Relaxed structures: F-43m AlP(110) on Pnma GeS(100)

6 cells of AlP(110) on 8 of GeS(100), with [1-10] along [01-1]; the film is strained by +2.8% and −2.4% in the plane and −0.3% along its normal. The learned potential PET-MAD placed the film on the substrate, for up to three pairs of terminations. DFT then relaxed up to 6 Å on each side of the interface, with the rest of the substrate held and the rest of the film rigid, and the same atoms of each slab alone.

The strained slab of F-43m AlP(110) alone (60 Al and 60 P atoms), relaxed in r2SCAN+rVV10:
120
Lattice="-7.2042 8.8186 0 -10.8062 -4.4093 0 0 0 30.72" pbc="T T F"
P -7.158 -1.805 6.526
P -9.559 1.134 6.525
P -2.955 1.87 6.526
P -11.96 4.075 6.526
P -5.357 4.809 6.526
P -7.759 7.749 6.526
Al -11.681 -3.28 7.143
Al -14.082 -0.34 7.143
Al -7.478 0.394 7.143
Al -16.484 2.599 7.144
Al -9.88 3.334 7.143
Al -12.281 6.274 7.143
Al -8.072 -2.642 8.537
Al -10.474 0.298 8.536
Al -3.87 1.032 8.537
Al -12.875 3.237 8.537
Al -6.271 3.972 8.537
Al -8.673 6.912 8.537
P -10.351 -2.08 8.633
P -3.747 -1.345 8.633
P -12.752 0.86 8.633
P -6.148 1.595 8.633
P -15.153 3.799 8.633
P -8.55 4.534 8.633
P -7.07 -1.738 10.527
P -9.471 1.202 10.527
P -2.867 1.937 10.527
P -11.872 4.142 10.527
P -5.269 4.876 10.527
P -7.67 7.816 10.527
Al -11.385 -3.029 10.566
Al -13.787 -0.089 10.566
Al -7.182 0.646 10.566
Al -16.188 2.85 10.566
Al -9.584 3.585 10.566
Al -11.986 6.525 10.566
Al -8.076 -2.651 12.472
P -10.353 -2.088 12.472
P -3.749 -1.353 12.472
Al -10.478 0.288 12.472
P -12.754 0.852 12.472
Al -3.874 1.023 12.472
P -6.151 1.586 12.472
Al -12.879 3.228 12.472
P -15.156 3.791 12.472
Al -6.276 3.963 12.472
P -8.552 4.526 12.472
Al -8.677 6.902 12.472
Al -11.378 -3.019 14.398
P -7.051 -1.721 14.397
Al -13.78 -0.079 14.398
Al -7.176 0.656 14.398
P -9.453 1.219 14.397
P -2.849 1.954 14.397
Al -16.181 2.86 14.398
Al -9.577 3.595 14.398
P -11.854 4.159 14.397
P -5.25 4.894 14.397
Al -11.979 6.535 14.398
P -7.652 7.833 14.397
Al -8.076 -2.651 16.323
P -10.353 -2.088 16.323
P -3.749 -1.353 16.323
Al -10.478 0.288 16.323
P -12.754 0.852 16.323
Al -3.874 1.023 16.323
P -6.151 1.586 16.323
Al -12.879 3.228 16.323
P -15.156 3.791 16.323
Al -6.276 3.963 16.323
P -8.552 4.526 16.323
Al -8.677 6.902 16.323
Al -11.378 -3.019 18.248
P -7.051 -1.721 18.248
Al -13.78 -0.079 18.248
Al -7.176 0.656 18.248
P -9.453 1.219 18.248
P -2.849 1.954 18.248
Al -16.181 2.86 18.248
Al -9.577 3.595 18.248
P -11.854 4.159 18.248
P -5.25 4.894 18.248
Al -11.979 6.535 18.248
P -7.652 7.833 18.248
Al -8.085 -2.662 20.149
Al -10.486 0.277 20.149
Al -3.882 1.012 20.149
Al -12.887 3.217 20.149
Al -6.284 3.952 20.149
Al -8.685 6.891 20.149
P -10.37 -2.105 20.187
P -3.766 -1.37 20.187
P -12.771 0.835 20.187
P -6.168 1.569 20.187
P -15.173 3.774 20.187
P -8.569 4.509 20.187
P -7.053 -1.721 22.083
P -9.455 1.218 22.083
P -2.851 1.953 22.083
P -11.856 4.158 22.083
P -5.252 4.893 22.083
P -7.654 7.832 22.083
Al -11.379 -3.016 22.173
Al -13.781 -0.076 22.173
Al -7.177 0.658 22.173
Al -16.182 2.863 22.173
Al -9.578 3.598 22.173
Al -11.98 6.537 22.173
Al -8.391 -2.921 23.567
Al -10.793 0.019 23.567
Al -4.189 0.754 23.567
Al -13.194 2.958 23.567
Al -6.59 3.693 23.567
Al -8.992 6.633 23.567
P -10.463 -2.176 24.184
P -3.86 -1.441 24.184
P -12.865 0.764 24.184
P -6.261 1.499 24.184
P -15.266 3.703 24.184
P -8.662 4.438 24.184
